Relaxed point defects in NaPr9Si6O24S2 (P3)

Each is one defect in a periodic cell, named by the atoms that it adds and removes. Nearby atoms may have rearranged, and its site needn't be the most stable one. Unless it was free, the lattice is the bulk crystal's, which may come from another functional.

One O vacancy (Na2O47Pr18S4Si12, charge +2), loosely relaxed in r2SCAN:
83
Lattice="9.8649 0 0 4.9324 8.5432 0 0 0 13.9208" pbc="T T T"
S 4.955 2.859 0.073
O 7.857 3.763 0.43
O 12.517 5.091 0.384
O 9.112 8.23 0.424
Si 9.076 2.777 0.824
O 10.215 3.768 1.463
Pr 6.08 5.109 1.584
O 1.842 0.095 1.722
Pr 6.265 0.792 1.712
O 8.76 1.485 1.711
Pr 2.568 2.837 1.679
Si 12.673 6.057 1.686
O 4.161 6.912 1.709
O 11.28 6.932 1.681
O 8.197 6.243 1.771
Si 8.208 7.908 1.762
O 12.493 5.054 2.985
O 9.139 8.308 3.05
Pr 0.022 0 3.421
Pr 10.018 5.745 3.42
S 5.139 2.942 3.458
O 5.777 6.063 3.741
O 7.255 0.523 3.872
O 1.877 2.024 3.854
O 8.178 5.608 4.978
O 9.455 1.818 5.084
Si 10.888 2.58 5.148
O 10.69 4.196 5.118
Si 6.688 6.305 5.076
Pr 3.657 0.775 5.234
Pr 3.763 4.977 5.217
O 10.846 7.071 5.162
O 13.525 7.318 5.217
O 6.721 7.926 5.215
Si 12.107 8.107 5.191
Pr 7.302 2.707 5.398
O 5.877 5.576 6.286
O 7.003 0.598 6.437
O 1.894 2.109 6.433
Na 0.073 0.039 6.911
Pr 9.835 5.671 6.881
S 4.849 2.786 7.063
O 12.424 5.026 7.311
O 9.083 8.203 7.319
O 7.95 3.716 7.404
O 8.853 1.499 8.641
O 10.155 3.956 8.642
Pr 6.09 4.971 8.613
Si 12.628 5.986 8.621
O 8.106 6.252 8.648
O 4.146 6.819 8.607
O 11.244 6.884 8.637
O 1.853 0.155 8.732
Pr 6.176 0.71 8.667
Pr 2.315 2.75 8.682
Si 8.747 3.1 8.706
Si 8.182 7.897 8.657
O 7.975 3.691 10.031
O 12.47 5.031 9.95
O 9.131 8.229 9.962
Pr 4.892 8.453 10.276
Pr 9.869 5.723 10.385
S 4.787 2.778 10.47
O 5.795 6 10.749
O 7.348 0.652 10.825
O 10.918 2.047 10.827
Pr 7.182 2.847 12.148
O 8.185 5.92 12.127
Si 6.636 6.439 12.08
O 10.766 7.26 12.091
O 13.463 7.336 12.145
O 6.592 8.07 12.106
Si 12.096 8.205 12.132
Pr 3.736 0.635 12.213
O 10.753 4.343 12.168
Pr 3.693 4.957 12.159
Si 10.859 2.72 12.289
O 9.51 2.236 13.172
O 2.258 2.291 13.189
O 5.781 5.798 13.302
O 7.021 0.721 13.352
Pr 9.885 5.824 13.86
Na 4.988 8.282 13.916

One O vacancy (Na2O47Pr18S4Si12, charge +1, atomic moments summing to 0.4 μB), loosely relaxed in r2SCAN:
83
Lattice="9.8649 0 0 4.9324 8.5432 0 0 0 13.9208" pbc="T T T"
Na 4.975 8.251 0.036
S 4.985 2.848 0.082
O 7.911 3.771 0.338
O 12.523 5.087 0.398
O 9.125 8.244 0.414
Si 9.088 2.754 0.793
O 10.244 3.737 1.405
O 8.77 1.437 1.641
O 1.842 0.131 1.693
Pr 6.255 0.768 1.721
Pr 2.578 2.814 1.69
Pr 6.144 5 1.669
Si 12.654 6.032 1.723
O 8.175 6.267 1.719
O 11.253 6.899 1.698
Si 8.199 7.923 1.739
O 4.14 6.89 1.768
O 12.456 5.013 3.005
O 9.107 8.31 3.042
Pr 0.007 0.012 3.421
Pr 9.902 5.63 3.41
S 5.023 2.882 3.492
O 7.274 0.513 3.839
O 1.798 2.011 3.837
O 5.798 6.049 3.792
O 8.195 5.806 5.114
Si 6.666 6.38 5.137
O 10.843 7.045 5.123
Pr 3.659 0.771 5.224
O 9.452 1.745 5.177
Si 10.86 2.551 5.167
O 10.621 4.16 5.159
Pr 3.765 4.979 5.214
O 13.51 7.313 5.204
O 6.647 8.005 5.225
Si 12.088 8.097 5.159
Pr 7.333 2.758 5.301
O 5.846 5.658 6.343
O 6.962 0.595 6.392
O 1.934 2.127 6.423
Na 9.885 0.042 6.905
Pr 9.853 5.699 6.877
S 4.869 2.813 7.055
O 12.447 5.037 7.325
O 9.094 8.231 7.331
O 7.962 3.733 7.38
Pr 6.194 0.735 8.626
O 8.845 1.504 8.629
O 10.168 3.954 8.634
Pr 6.101 4.969 8.617
Si 12.64 5.996 8.637
O 8.115 6.267 8.649
O 4.152 6.838 8.63
O 11.259 6.897 8.646
O 1.862 0.162 8.737
Pr 2.343 2.763 8.668
Si 8.752 3.11 8.679
Si 8.194 7.91 8.663
O 7.981 3.695 10.012
O 12.484 5.04 9.964
O 9.143 8.239 9.966
Pr 4.904 8.458 10.289
Pr 9.876 5.728 10.38
S 4.799 2.778 10.468
O 7.368 0.631 10.811
O 10.942 2.05 10.798
O 5.804 6.003 10.77
Pr 7.184 2.832 12.132
O 8.205 5.973 12.113
Si 6.641 6.445 12.106
O 10.777 7.247 12.083
O 6.583 8.08 12.129
Si 12.104 8.193 12.125
Pr 3.745 0.633 12.21
O 10.74 4.342 12.151
Pr 3.723 4.94 12.197
O 13.473 7.327 12.158
Si 10.875 2.72 12.265
O 9.542 2.194 13.135
O 2.298 2.327 13.149
O 7.009 0.712 13.337
O 5.819 5.777 13.335
Pr 9.888 5.808 13.862

One S vacancy (Na2O48Pr18S3Si12, charge +2), relaxed in r2SCAN:
83
Lattice="9.8649 0 0 4.9324 8.5432 0 0 0 13.9208" pbc="T T T"
Na 0.001 0.001 0.034
O 4.188 0.067 0.478
O 7.716 3.591 0.477
O 2.879 4.892 0.467
O 10.131 3.901 1.512
O 8.186 6.362 1.512
O 11.286 6.824 1.522
Pr 6.306 0.661 1.7
Pr 2.353 2.753 1.697
Si 8.688 3.106 1.711
Pr 6.146 5.133 1.699
Si 12.695 5.968 1.708
Si 8.216 8.009 1.712
O 1.827 0.149 1.769
O 8.822 1.503 1.767
O 4.154 6.883 1.762
O 12.405 5.068 3.05
S 4.934 2.85 3.103
O 8.065 3.809 3.058
O 9.134 8.198 3.06
Pr 9.866 5.695 3.4
Pr 0.003 -0.001 3.475
O 7.259 0.501 3.839
O 1.737 2.005 3.838
O 5.806 6.04 3.835
O 10.582 4.17 5.138
O 8.191 5.849 5.138
O 10.839 7.068 5.139
Pr 3.655 0.751 5.209
O 9.453 1.737 5.236
Si 10.849 2.567 5.185
Pr 7.382 2.79 5.207
Pr 3.753 5.001 5.206
Si 6.666 6.409 5.186
O 13.503 7.319 5.236
O 6.639 8.033 5.245
Si 12.085 8.111 5.187
O 6.978 0.639 6.39
O 1.998 2.181 6.389
O 5.826 5.713 6.385
Pr 9.867 5.694 6.859
Na 9.867 0.006 6.987
S 4.931 2.843 6.982
O 8.021 3.716 7.311
O 12.506 5.082 7.317
O 9.078 8.277 7.312
Pr 6.215 0.73 8.619
Pr 2.462 2.795 8.621
Si 8.797 3.114 8.622
O 10.235 3.921 8.609
Pr 6.126 5.012 8.62
Si 12.639 6.058 8.624
O 8.144 6.261 8.608
O 11.223 6.903 8.607
Si 8.168 7.91 8.624
O 1.81 0.097 8.691
O 8.879 1.514 8.691
O 4.119 6.927 8.689
O 8.039 3.761 9.937
O 12.455 5.079 9.94
O 9.108 8.241 9.939
Pr 9.867 5.695 10.327
Pr 0.004 0 10.395
S 4.931 2.847 10.638
O 7.309 0.558 10.764
O 1.75 1.936 10.758
O 5.74 6.057 10.759
Pr 3.672 0.63 12.096
Si 10.986 2.577 12.126
Pr 7.483 2.862 12.095
O 10.734 4.203 12.098
Pr 3.646 5.049 12.094
O 8.145 5.694 12.1
Si 6.609 6.283 12.127
O 10.728 7.192 12.1
Si 12.006 8.226 12.126
O 9.57 1.797 12.31
O 13.392 7.388 12.299
O 6.639 7.901 12.309
O 6.766 0.828 13.259
O 2.273 2.27 13.253
O 5.768 5.439 13.254
Pr 9.871 5.693 13.794

One S vacancy (Na2O48Pr18S3Si12, charge +1, atomic moments summing to 0.3 μB), relaxed in r2SCAN:
83
Lattice="9.8649 0 0 4.9324 8.5432 0 0 0 13.9208" pbc="T T T"
Na 0.001 0 0.022
O 7.832 3.642 0.446
O 12.622 4.98 0.428
O 9.111 8.455 0.438
O 10.18 3.899 1.569
O 8.154 6.313 1.576
O 11.259 6.873 1.588
O 1.824 0.145 1.74
Pr 6.229 0.731 1.682
O 8.828 1.5 1.746
Pr 2.452 2.791 1.679
Si 8.736 3.104 1.709
Pr 6.124 5.028 1.681
Si 12.668 6.015 1.704
O 4.15 6.89 1.737
Si 8.19 7.962 1.707
O 8.059 3.776 3.047
O 12.439 5.076 3.033
O 9.109 8.221 3.045
S 4.934 2.848 3.327
Pr 0.003 0 3.433
Pr 9.864 5.694 3.405
O 7.24 0.514 3.823
O 1.752 2.014 3.817
O 5.805 6.021 3.816
O 10.589 4.172 5.139
O 8.189 5.84 5.139
O 10.831 7.074 5.14
Pr 3.658 0.762 5.207
O 9.458 1.736 5.205
Si 10.855 2.566 5.161
Pr 7.371 2.785 5.208
Pr 3.763 4.992 5.206
Si 6.662 6.404 5.163
O 13.499 7.321 5.201
O 6.638 8.028 5.213
Si 12.082 8.116 5.163
O 6.987 0.631 6.382
O 1.99 2.177 6.378
O 5.827 5.721 6.376
Pr 9.866 5.695 6.871
Na 9.866 0.004 6.966
S 4.933 2.843 7.008
O 8.021 3.725 7.323
O 12.499 5.077 7.325
O 9.087 8.274 7.323
Pr 6.211 0.732 8.626
Pr 2.466 2.798 8.625
Si 8.787 3.119 8.641
O 10.228 3.924 8.621
Pr 6.126 5.008 8.626
Si 12.641 6.047 8.64
O 8.15 6.267 8.621
O 11.227 6.895 8.62
Si 8.176 7.917 8.64
O 1.816 0.103 8.683
O 8.875 1.517 8.684
O 4.121 6.922 8.682
O 8.022 3.751 9.956
O 12.475 5.07 9.955
O 9.107 8.261 9.956
Pr 0.005 0.001 10.388
Pr 9.866 5.696 10.352
S 4.931 2.846 10.553
O 7.294 0.536 10.765
O 1.737 1.963 10.757
O 5.77 6.054 10.758
Pr 3.687 0.702 12.137
Si 10.935 2.576 12.121
Pr 7.412 2.837 12.135
O 10.688 4.197 12.103
Pr 3.697 4.999 12.134
O 8.162 5.743 12.108
Si 6.631 6.332 12.123
O 10.763 7.153 12.102
Si 12.039 8.182 12.121
O 13.434 7.357 12.247
O 9.523 1.783 12.261
O 6.647 7.953 12.257
O 6.84 0.757 13.284
O 2.181 2.248 13.275
O 5.792 5.536 13.279
Pr 9.875 5.699 13.823

One S vacancy (Na2O48Pr18S3Si12, charge -1, atomic moments summing to 0.5 μB), loosely relaxed in r2SCAN:
83
Lattice="9.8649 0 0 4.9324 8.5432 0 0 0 13.9208" pbc="T T T"
Na 4.933 8.54 0.021
O 12.389 5.139 0.341
O 7.917 3.656 0.422
O 9.105 8.302 0.384
Pr 2.617 2.902 1.65
O 10.207 3.917 1.611
O 8.15 6.272 1.637
O 1.808 0.091 1.702
Pr 6.185 0.766 1.676
O 8.847 1.499 1.735
Si 8.783 3.104 1.707
Pr 6.066 4.889 1.664
Si 12.619 6.057 1.694
O 4.091 6.943 1.716
O 11.206 6.923 1.671
Si 8.172 7.918 1.689
O 8.066 3.733 3.047
O 12.394 5.115 3.03
O 9.086 8.251 3.019
Pr 9.85 5.697 3.404
Pr 4.946 8.539 3.384
S 4.952 2.825 3.468
O 7.246 0.54 3.845
O 1.81 2.026 3.827
O 5.777 5.958 3.835
Si 10.875 2.558 5.149
O 10.594 4.166 5.15
O 10.816 7.101 5.149
Pr 3.66 0.778 5.174
O 9.481 1.724 5.176
Pr 7.362 2.756 5.187
Pr 3.776 4.983 5.174
O 8.171 5.817 5.156
Si 6.643 6.386 5.158
O 13.495 7.304 5.166
O 6.638 8.011 5.162
Si 12.09 8.118 5.162
O 7.048 0.597 6.422
O 1.982 2.172 6.394
O 5.813 5.761 6.408
Pr 9.866 5.699 6.869
Na 14.772 8.54 6.945
S 4.944 2.839 7.024
O 8.019 3.723 7.331
O 12.506 5.081 7.324
O 9.092 8.278 7.322
Pr 6.215 0.713 8.639
Pr 2.473 2.805 8.63
O 10.223 3.933 8.627
Pr 6.137 5.009 8.636
O 8.161 6.274 8.625
O 11.224 6.876 8.637
Si 8.187 7.925 8.644
O 1.82 0.1 8.675
O 8.881 1.525 8.693
Si 8.783 3.126 8.653
Si 12.645 6.036 8.652
O 4.108 6.936 8.685
O 8.008 3.75 9.963
O 12.504 5.044 9.956
O 9.112 8.286 9.956
Pr 0.014 0.001 10.395
Pr 9.86 5.701 10.377
S 4.935 2.85 10.478
O 1.706 1.983 10.737
O 5.803 6.071 10.745
O 7.291 0.521 10.774
Si 10.897 2.58 12.108
O 10.615 4.188 12.08
O 8.173 5.792 12.098
Si 6.647 6.375 12.117
O 10.802 7.124 12.084
Si 12.079 8.139 12.12
Pr 3.721 0.769 12.195
Pr 7.341 2.807 12.195
Pr 3.733 4.94 12.215
O 13.482 7.327 12.202
O 6.65 7.998 12.231
O 9.504 1.756 12.252
O 2.164 2.294 13.25
O 6.919 0.678 13.317
O 5.813 5.594 13.279
Pr 9.874 5.723 13.851

One Na vacancy (NaO48Pr18S4Si12, charge -1), relaxed in r2SCAN:
83
Lattice="9.8649 0 0 4.9324 8.5432 0 0 0 13.9208" pbc="T T T"
S 4.932 2.845 0.078
O 8.008 3.761 0.386
O 12.472 5.049 0.391
O 9.118 8.266 0.387
Pr 6.246 0.734 1.66
Pr 2.447 2.764 1.661
Si 8.739 3.156 1.723
O 10.204 3.908 1.68
Pr 6.102 5.038 1.661
Si 12.628 5.989 1.724
O 8.143 6.293 1.68
O 11.248 6.885 1.678
Si 8.228 7.938 1.725
O 1.918 0.2 1.815
O 8.734 1.559 1.815
O 4.148 6.783 1.814
O 8.003 3.826 3.036
O 12.414 5.019 3.038
O 9.176 8.236 3.039
Pr 0 0.002 3.321
Pr 9.865 5.695 3.431
S 4.927 2.846 3.463
O 7.212 0.523 3.844
O 1.768 2.032 3.839
O 5.808 5.992 3.84
Pr 3.641 0.776 5.186
O 9.448 1.708 5.169
Si 10.836 2.548 5.168
Pr 7.364 2.767 5.185
O 10.532 4.149 5.17
Pr 3.781 5 5.185
O 8.193 5.895 5.169
Si 6.653 6.425 5.168
O 10.872 7.044 5.171
O 13.524 7.33 5.166
O 6.616 8.048 5.17
Si 12.102 8.113 5.169
O 7.015 0.613 6.404
O 1.953 2.16 6.401
O 5.827 5.764 6.4
Pr 9.863 5.694 6.893
Na 9.864 0.002 6.954
S 4.931 2.845 6.988
O 8.022 3.723 7.316
O 12.494 5.082 7.319
O 9.078 8.273 7.316
Pr 6.199 0.729 8.637
Pr 2.466 2.805 8.637
Si 8.772 3.118 8.649
O 10.214 3.923 8.639
Pr 6.128 5.002 8.638
Si 12.644 6.036 8.649
O 8.152 6.277 8.639
O 11.229 6.886 8.639
Si 8.178 7.927 8.648
O 1.814 0.105 8.68
O 8.864 1.517 8.682
O 4.12 6.916 8.679
O 7.984 3.748 9.945
O 12.492 5.039 9.946
O 9.117 8.292 9.946
Pr 9.863 0 10.424
S 4.929 2.845 10.419
Pr 9.864 5.695 10.383
O 7.227 0.544 10.769
O 1.778 2.008 10.762
O 5.781 5.994 10.764
O 9.447 1.829 12.071
Si 10.878 2.579 12.099
O 10.667 4.206 12.099
O 8.173 5.749 12.097
Si 6.658 6.374 12.1
O 10.751 7.137 12.099
O 13.416 7.266 12.066
O 6.721 7.988 12.073
Si 12.053 8.134 12.1
Pr 3.679 0.766 12.175
Pr 7.354 2.803 12.174
Pr 3.756 4.971 12.174
O 6.949 0.654 13.31
O 2.025 2.199 13.305
O 5.825 5.683 13.306
Pr 9.862 5.695 13.851

One Pr vacancy (Na2O48Pr17S4Si12, charge -3), loosely relaxed in r2SCAN:
83
Lattice="9.8649 0 0 4.9324 8.5432 0 0 0 13.9208" pbc="T T T"
Na 0.001 0.002 0.007
S 4.935 2.844 0.077
Pr 9.867 5.695 0.135
O 8.07 3.735 0.316
O 12.467 5.111 0.321
O 9.071 8.23 0.317
O 10.233 3.767 1.639
O 8.012 6.344 1.641
O 11.361 6.977 1.637
O 1.767 0.18 1.651
Pr 6.184 0.734 1.726
O 8.832 1.439 1.659
Pr 2.483 2.819 1.726
Si 8.77 3.06 1.658
Pr 6.136 4.986 1.727
Si 12.702 6.061 1.659
O 4.212 6.923 1.651
Si 8.133 7.964 1.658
O 4.106 0.027 2.865
O 7.795 3.546 2.864
O 2.906 4.976 2.867
Pr 0.005 0 3.384
S 4.934 2.848 3.582
O 7.263 0.634 3.865
O 1.844 1.936 3.859
O 5.688 5.98 3.862
O 9.502 1.85 5.138
O 13.371 7.298 5.133
O 6.724 7.935 5.136
Pr 3.74 0.684 5.152
Si 10.97 2.541 5.189
Pr 7.408 2.895 5.151
Pr 3.657 4.967 5.151
Si 6.585 6.319 5.189
Si 12.044 8.229 5.191
O 10.977 4.157 5.263
O 7.979 5.503 5.26
O 10.638 7.431 5.265
O 7.191 0.714 6.456
O 1.96 1.962 6.452
O 5.656 5.873 6.455
Pr 9.864 5.692 6.645
Na 0.001 0.001 6.963
S 4.939 2.85 6.973
O 7.941 3.674 7.41
O 12.589 5.035 7.414
O 9.078 8.386 7.416
Pr 6.214 0.726 8.594
Pr 2.457 2.802 8.593
O 10.228 3.962 8.568
Pr 6.133 5.02 8.592
O 8.186 6.252 8.564
O 11.193 6.877 8.567
O 1.796 0.022 8.744
O 8.947 1.543 8.742
Si 8.804 3.141 8.683
Si 12.614 6.053 8.683
O 4.059 6.978 8.743
Si 8.185 7.894 8.684
O 8.08 3.762 10.025
O 12.437 5.116 10.025
O 9.084 8.206 10.028
Pr 0.003 0.003 10.401
S 4.931 2.848 10.42
Pr 9.867 5.695 10.395
O 1.725 2.029 10.748
O 5.829 6.036 10.75
O 7.242 0.488 10.757
Si 10.872 2.582 12.121
O 10.586 4.181 12.133
O 8.197 5.837 12.131
Si 6.668 6.383 12.122
O 10.823 7.074 12.134
Si 12.062 8.125 12.124
Pr 3.678 0.743 12.194
O 9.48 1.738 12.194
Pr 7.381 2.814 12.193
Pr 3.738 4.986 12.192
O 13.488 7.339 12.188
O 6.629 8.01 12.196
O 6.939 0.679 13.303
O 2.059 2.199 13.295
O 5.814 5.655 13.294

One Si vacancy (Na2O48Pr18S4Si11, charge -4), loosely relaxed in r2SCAN:
83
Lattice="9.8649 0 0 4.9324 8.5432 0 0 0 13.9208" pbc="T T T"
Pr 9.795 5.53 0.002
Na 4.903 8.433 0.015
S 4.905 2.87 0.08
O 7.961 4.038 0.124
O 12.5 5.068 0.352
O 9.1 8.282 0.36
O 1.849 0.194 1.688
Pr 6.353 0.747 1.673
O 8.546 0.876 1.671
Pr 2.305 2.851 1.675
O 10.341 4.078 1.69
Pr 6.384 4.812 1.738
Si 12.692 5.987 1.708
O 8.151 6.353 1.701
O 4.285 6.656 1.72
O 11.336 6.917 1.705
Si 8.208 7.984 1.698
O 12.518 5.038 3.047
O 9.085 8.332 3.029
Pr 14.733 8.525 3.272
O 7.902 4.056 3.395
Pr 9.783 5.519 3.392
S 4.886 2.851 3.475
O 1.781 2.011 3.866
O 5.818 6.048 3.886
O 7.01 0.631 4.034
Pr 7.358 2.798 5.118
Pr 3.836 4.998 5.128
O 13.477 7.313 5.063
Pr 3.643 0.711 5.159
O 9.441 1.685 5.188
Si 10.833 2.508 5.191
O 10.541 4.114 5.221
Si 6.645 6.504 5.211
O 10.841 7.027 5.194
Si 12.063 8.091 5.233
O 8.227 6.152 5.268
O 6.548 8.12 5.273
O 1.951 2.143 6.435
O 5.84 5.786 6.435
O 7.15 0.423 6.593
Na 9.747 0.032 6.913
Pr 9.869 5.703 6.88
S 4.958 2.828 6.988
O 8.026 3.762 7.34
O 12.539 5.06 7.327
O 9.107 8.32 7.372
Pr 6.193 0.717 8.641
Pr 2.489 2.81 8.623
O 10.239 3.939 8.639
Pr 6.141 5.001 8.634
Si 12.651 6.029 8.645
O 8.163 6.292 8.642
O 11.219 6.846 8.632
O 4.117 6.924 8.647
O 1.824 0.102 8.683
O 8.903 1.56 8.688
Si 8.788 3.155 8.659
Si 8.192 7.937 8.674
O 8.011 3.777 9.966
O 12.539 5.057 9.965
O 9.112 8.3 9.987
Pr 9.854 0.002 10.362
Pr 9.877 5.695 10.396
S 4.946 2.862 10.455
O 7.333 0.285 10.615
O 1.689 2 10.698
O 5.817 6.128 10.703
O 8.208 6.013 12.005
Si 10.832 2.523 12.071
O 10.511 4.115 12.05
Si 6.66 6.473 12.076
O 10.908 6.954 12.082
Si 12.076 8.078 12.054
Pr 3.727 0.768 12.237
O 9.445 1.683 12.151
Pr 3.798 5.008 12.247
O 6.614 8.097 12.17
Pr 7.392 2.892 12.306
O 13.522 7.36 12.257
O 6.753 0.693 13.109
O 2.032 2.206 13.248
O 5.831 5.738 13.247

One Si vacancy (Na2O48Pr18S4Si11, charge -3, atomic moments summing to 0.8 μB), loosely relaxed in r2SCAN:
83
Lattice="9.8649 0 0 4.9324 8.5432 0 0 0 13.9208" pbc="T T T"
S 4.908 2.864 0.076
O 7.985 3.947 0.134
O 12.561 5.146 0.371
O 9.058 8.326 0.382
O 8.641 1.051 1.541
O 1.801 0.161 1.724
Pr 6.208 0.696 1.662
Pr 2.354 2.871 1.681
O 10.379 4.056 1.694
Pr 6.458 4.7 1.73
Si 12.601 6.096 1.705
O 8.142 6.334 1.692
O 11.15 6.872 1.693
O 13.837 7.126 1.726
Si 8.165 7.966 1.707
O 12.593 5.12 3.024
O 9.067 8.346 3.019
Pr 9.841 0.009 3.399
O 7.924 3.985 3.385
Pr 9.778 5.503 3.391
S 4.905 2.811 3.513
O 5.806 6.096 3.803
O 7.184 0.557 3.907
O 1.776 2 3.87
Pr 3.641 0.691 5.186
O 9.463 1.725 5.234
Si 10.866 2.534 5.207
Pr 7.346 2.777 5.156
O 10.63 4.146 5.219
Pr 3.804 4.983 5.153
O 8.222 6.129 5.233
Si 6.638 6.471 5.163
O 10.836 7.053 5.158
O 13.503 7.306 5.168
Si 12.08 8.09 5.192
O 6.531 8.091 5.274
O 1.986 2.137 6.437
O 5.846 5.696 6.359
O 7.063 0.514 6.491
Na 9.765 0.041 6.94
Pr 9.872 5.714 6.878
S 4.944 2.826 7.022
O 8.035 3.761 7.327
O 12.529 5.059 7.331
O 9.107 8.29 7.368
Pr 6.196 0.714 8.644
Pr 2.486 2.814 8.646
O 10.237 3.929 8.638
Pr 6.147 4.993 8.634
Si 12.654 6.029 8.645
O 8.156 6.278 8.645
O 4.129 6.916 8.641
O 11.23 6.859 8.625
O 1.826 0.094 8.688
O 8.883 1.545 8.674
Si 8.786 3.146 8.651
Si 8.191 7.923 8.677
O 8.003 3.757 9.957
O 12.541 5.06 9.964
O 9.116 8.287 9.985
S 4.95 2.855 10.444
Pr 9.876 5.688 10.393
Pr 14.787 8.536 10.365
O 7.304 0.343 10.661
O 1.737 1.979 10.732
O 5.789 6.07 10.75
O 10.56 4.113 12.049
O 8.189 5.937 12.018
O 9.462 1.681 12.132
Si 10.853 2.517 12.086
Si 6.655 6.442 12.105
O 10.896 6.95 12.086
O 6.637 8.069 12.144
Si 12.069 8.072 12.07
Pr 3.719 0.776 12.215
Pr 3.816 5.015 12.233
O 13.522 7.36 12.226
Pr 7.393 2.834 12.28
O 6.769 0.651 13.177
O 2.017 2.179 13.29
O 5.824 5.782 13.326
Pr 9.783 5.491 13.914
Na 5.02 8.433 13.9

One interstitial O atom (Na2O49Pr18S4Si12, charge -2), loosely relaxed in r2SCAN:
85
Lattice="9.8649 0 0 4.9324 8.5432 0 0 0 13.9208" pbc="T T T"
S 5.127 2.91 0.11
Na 5.057 8.401 0.075
O 9.366 7.951 0.3
O 8.113 3.683 0.384
O 12.517 5.104 0.42
O 2.638 0.807 0.819
Pr 2.6 2.881 1.629
O 8.406 6.159 1.609
Si 8.126 7.916 1.563
Pr 6.157 0.666 1.677
Si 8.834 3.081 1.721
O 10.284 3.865 1.71
Pr 6.264 5.206 1.748
O 8.893 1.473 1.771
Si 12.651 6.019 1.779
O 4.103 6.9 1.785
O 11.257 6.853 1.796
O 6.552 7.583 2.028
O 9.049 8.286 2.924
O 8.068 3.714 3.041
O 12.531 5.035 3.081
Pr 9.857 5.674 3.414
Pr 4.933 8.47 3.432
S 4.949 2.776 3.511
O 1.744 1.918 3.745
O 7.232 0.507 3.858
O 5.726 5.786 4.031
Pr 3.68 0.663 5.136
Si 10.904 2.511 5.108
O 10.634 4.124 5.13
O 9.505 1.699 5.244
Pr 7.396 2.728 5.195
Pr 3.795 4.891 5.245
O 8.166 5.807 5.19
O 10.755 7.123 5.155
O 13.448 7.245 5.203
O 6.613 7.968 5.218
Si 12.067 8.092 5.183
Si 6.628 6.345 5.268
O 2.099 2.172 6.295
O 7.034 0.582 6.428
O 5.824 5.787 6.557
Pr 9.87 5.651 6.882
S 5.003 2.79 7.036
Na 4.907 8.438 6.981
O 8.057 3.719 7.297
O 9.118 8.223 7.324
O 12.52 5.02 7.377
O 1.847 0.089 8.641
O 8.867 1.484 8.646
Pr 2.487 2.763 8.601
Si 8.796 3.087 8.622
O 10.228 3.906 8.604
O 8.155 6.246 8.632
O 11.246 6.839 8.645
Pr 6.22 0.689 8.68
Pr 6.144 4.932 8.702
Si 12.652 5.981 8.703
O 4.116 6.877 8.731
Si 8.207 7.9 8.653
O 7.984 3.679 9.922
O 12.511 4.993 10.008
O 9.128 8.251 9.966
Pr 9.83 5.717 10.371
Pr 4.971 8.521 10.386
S 4.95 2.764 10.5
O 1.484 2.023 10.56
O 7.37 0.468 10.781
O 5.832 6.019 10.787
Si 10.834 2.605 11.986
O 10.153 4.075 11.974
O 10.983 6.951 12.04
O 8.197 5.869 12.109
Si 6.682 6.432 12.128
O 6.677 8.057 12.135
Si 12.168 8.06 12.119
Pr 7.532 2.747 12.215
Pr 3.839 4.907 12.232
O 13.589 7.286 12.198
O 9.613 1.591 12.369
Pr 3.692 0.79 12.483
O 2.287 2.722 12.919
O 6.986 0.581 13.32
O 5.851 5.788 13.361
Pr 9.949 5.635 13.845

One interstitial O atom (Na2O49Pr18S4Si12, charge -1, atomic moments summing to 0.6 μB), loosely relaxed in r2SCAN:
85
Lattice="9.8649 0 0 4.9324 8.5432 0 0 0 13.9208" pbc="T T T"
Na 5.056 8.394 0.077
S 5.103 2.898 0.31
O 9.386 7.95 0.3
O 8.081 3.696 0.39
O 12.509 5.088 0.422
O 2.644 0.806 0.797
Pr 2.503 2.862 1.622
O 8.399 6.177 1.606
Si 8.136 7.933 1.558
Pr 6.229 0.602 1.678
Si 8.799 3.091 1.727
O 10.247 3.876 1.711
O 8.871 1.482 1.776
Pr 6.271 5.267 1.756
Si 12.651 5.99 1.786
O 11.254 6.82 1.801
O 4.086 6.899 1.788
O 6.557 7.597 2.036
O 9.06 8.29 2.921
O 8.049 3.73 3.049
O 12.529 5.009 3.088
S 4.966 2.786 3.366
Pr 9.845 5.674 3.42
Pr 4.921 8.465 3.448
O 1.737 1.91 3.744
O 7.229 0.515 3.877
O 5.716 5.793 4.036
Pr 3.669 0.639 5.123
Si 10.902 2.513 5.108
O 10.622 4.123 5.13
Pr 7.421 2.735 5.192
Pr 3.776 4.913 5.244
O 8.162 5.809 5.19
O 10.752 7.126 5.156
O 13.443 7.246 5.213
O 6.615 7.97 5.222
Si 12.062 8.095 5.198
O 9.505 1.697 5.253
Si 6.625 6.346 5.273
O 2.107 2.174 6.284
O 7.036 0.588 6.439
O 5.816 5.787 6.557
Pr 9.87 5.657 6.881
S 5.001 2.795 6.984
Na 4.907 8.448 6.98
O 8.063 3.718 7.29
O 9.119 8.227 7.313
O 12.516 5.025 7.366
O 1.848 0.097 8.626
O 8.877 1.484 8.643
Pr 2.477 2.752 8.591
Si 8.805 3.085 8.613
O 10.238 3.902 8.598
O 8.156 6.253 8.632
O 11.252 6.842 8.643
Si 8.208 7.908 8.644
Pr 6.235 0.679 8.681
Pr 6.152 4.947 8.698
Si 12.658 5.983 8.694
O 4.123 6.876 8.722
O 7.996 3.684 9.912
O 12.521 4.986 9.995
O 9.127 8.269 9.958
Pr 9.835 5.716 10.364
Pr 4.981 8.511 10.38
O 1.521 2.003 10.57
S 4.987 2.777 10.621
O 7.392 0.472 10.767
O 5.819 6.03 10.773
Si 10.861 2.597 11.986
O 10.161 4.059 11.971
O 10.99 6.953 12.035
O 8.187 5.835 12.103
Si 6.673 6.405 12.12
Si 12.164 8.078 12.109
Pr 7.606 2.776 12.198
Pr 3.792 4.941 12.227
O 13.584 7.301 12.214
O 6.686 8.03 12.153
O 9.638 1.587 12.376
Pr 3.685 0.763 12.478
O 2.307 2.727 12.929
O 6.971 0.619 13.293
O 5.836 5.731 13.337
Pr 9.94 5.637 13.844
